Relaxed structures: Sr3In2O4Te2

Hydrostatic pressure was applied to Sr3In2O4Te2. The atoms and the lattice relaxed at each pressure.

Sr3In2O4Te2 (R-3m), at 1.5 GPa, relaxed in rVV10:
{"group": "R-3m", "cell": {"a": 3.645, "c": 58.097}, "sites": [["In", "6c", 0, 0, 0.4346], ["O", "6c", 0, 0, 0.076], ["O", "6c", 0, 0, 0.359], ["Sr", "3a", 0, 0, 0], ["Sr", "6c", 0, 0, 0.2819], ["Te", "6c", 0, 0, 0.1875]]}

Sr3In2O4Te2 (R-3m), at 1.5 GPa, relaxed in r2SCAN+D3(BJ) (doubtful: it relaxed to a cell whose proportions differ from the given one's by over 8%):
{"group": "R-3m", "cell": {"a": 3.752, "c": 53.368}, "sites": [["In", "6c", 0, 0, 0.4386], ["O", "6c", 0, 0, 0.0792], ["O", "6c", 0, 0, 0.3602], ["Sr", "3a", 0, 0, 0], ["Sr", "6c", 0, 0, 0.2796], ["Te", "6c", 0, 0, 0.1954]]}

Sr3In2O4Te2 (R-3m), at 1.5 GPa, relaxed in HSE06+D3(BJ) (doubtful: it relaxed to a cell whose proportions differ from the given one's by over 8%):
{"group": "R-3m", "cell": {"a": 3.704, "c": 52.408}, "sites": [["In", "6c", 0, 0, 0.4399], ["O", "6c", 0, 0, 0.0803], ["O", "6c", 0, 0, 0.3605], ["Sr", "3a", 0, 0, 0], ["Sr", "6c", 0, 0, 0.279], ["Te", "6c", 0, 0, 0.1934]]}

Sr3In2O4Te2 (R-3m), at 3 GPa, relaxed in rVV10:
{"group": "R-3m", "cell": {"a": 3.633, "c": 57.148}, "sites": [["In", "6c", 0, 0, 0.4356], ["O", "6c", 0, 0, 0.0768], ["O", "6c", 0, 0, 0.3593], ["Sr", "3a", 0, 0, 0], ["Sr", "6c", 0, 0, 0.2814], ["Te", "6c", 0, 0, 0.188]]}

Sr3In2O4Te2 (R-3m), at 3 GPa, relaxed in r2SCAN+D3(BJ) (doubtful: it relaxed to a cell whose proportions differ from the given one's by over 8%):
{"group": "R-3m", "cell": {"a": 3.73, "c": 52.848}, "sites": [["In", "6c", 0, 0, 0.439], ["O", "6c", 0, 0, 0.0796], ["O", "6c", 0, 0, 0.3603], ["Sr", "3a", 0, 0, 0], ["Sr", "6c", 0, 0, 0.2794], ["Te", "6c", 0, 0, 0.1945]]}

Sr3In2O4Te2 (R-3m), at 3 GPa, relaxed in HSE06+D3(BJ) (doubtful: it relaxed to a cell whose proportions differ from the given one's by over 8%):
{"group": "R-3m", "cell": {"a": 3.683, "c": 52.022}, "sites": [["In", "6c", 0, 0, 0.4401], ["O", "6c", 0, 0, 0.0805], ["O", "6c", 0, 0, 0.3605], ["Sr", "3a", 0, 0, 0], ["Sr", "6c", 0, 0, 0.2789], ["Te", "6c", 0, 0, 0.1929]]}

Sr3In2O4Te2 (R-3m), at 4.5 GPa, relaxed in rVV10:
{"group": "R-3m", "cell": {"a": 3.618, "c": 56.549}, "sites": [["In", "6c", 0, 0, 0.4361], ["O", "6c", 0, 0, 0.0772], ["O", "6c", 0, 0, 0.3594], ["Sr", "3a", 0, 0, 0], ["Sr", "6c", 0, 0, 0.2811], ["Te", "6c", 0, 0, 0.1883]]}

Sr3In2O4Te2 (R-3m), at 4.5 GPa, relaxed in r2SCAN+D3(BJ) (doubtful: it relaxed to a cell whose proportions differ from the given one's by over 8%):
{"group": "R-3m", "cell": {"a": 3.707, "c": 52.463}, "sites": [["In", "6c", 0, 0, 0.4392], ["O", "6c", 0, 0, 0.0798], ["O", "6c", 0, 0, 0.3604], ["Sr", "3a", 0, 0, 0], ["Sr", "6c", 0, 0, 0.2792], ["Te", "6c", 0, 0, 0.1937]]}

Sr3In2O4Te2 (R-3m), at 4.5 GPa, relaxed in HSE06+D3(BJ) (doubtful: it relaxed to a cell whose proportions differ from the given one's by over 8%):
{"group": "R-3m", "cell": {"a": 3.664, "c": 51.71}, "sites": [["In", "6c", 0, 0, 0.4402], ["O", "6c", 0, 0, 0.0806], ["O", "6c", 0, 0, 0.3606], ["Sr", "3a", 0, 0, 0], ["Sr", "6c", 0, 0, 0.2788], ["Te", "6c", 0, 0, 0.1925]]}

Sr3In2O4Te2 (R-3m), at 6 GPa, relaxed in rVV10:
{"group": "R-3m", "cell": {"a": 3.602, "c": 56.075}, "sites": [["In", "6c", 0, 0, 0.4364], ["O", "6c", 0, 0, 0.0775], ["O", "6c", 0, 0, 0.3595], ["Sr", "3a", 0, 0, 0], ["Sr", "6c", 0, 0, 0.2809], ["Te", "6c", 0, 0, 0.1885]]}

Sr3In2O4Te2 (R-3m), at 6 GPa, relaxed in r2SCAN+D3(BJ) (doubtful: it relaxed to a cell whose proportions differ from the given one's by over 8%):
{"group": "R-3m", "cell": {"a": 3.681, "c": 52.174}, "sites": [["In", "6c", 0, 0, 0.4395], ["O", "6c", 0, 0, 0.0801], ["O", "6c", 0, 0, 0.3604], ["Sr", "3a", 0, 0, 0], ["Sr", "6c", 0, 0, 0.2791], ["Te", "6c", 0, 0, 0.1928]]}

Sr3In2O4Te2 (R-3m), at 6 GPa, relaxed in HSE06+D3(BJ) (doubtful: it relaxed to a cell whose proportions differ from the given one's by over 8%):
{"group": "R-3m", "cell": {"a": 3.642, "c": 51.516}, "sites": [["In", "6c", 0, 0, 0.4402], ["O", "6c", 0, 0, 0.0807], ["O", "6c", 0, 0, 0.3606], ["Sr", "3a", 0, 0, 0], ["Sr", "6c", 0, 0, 0.2788], ["Te", "6c", 0, 0, 0.192]]}
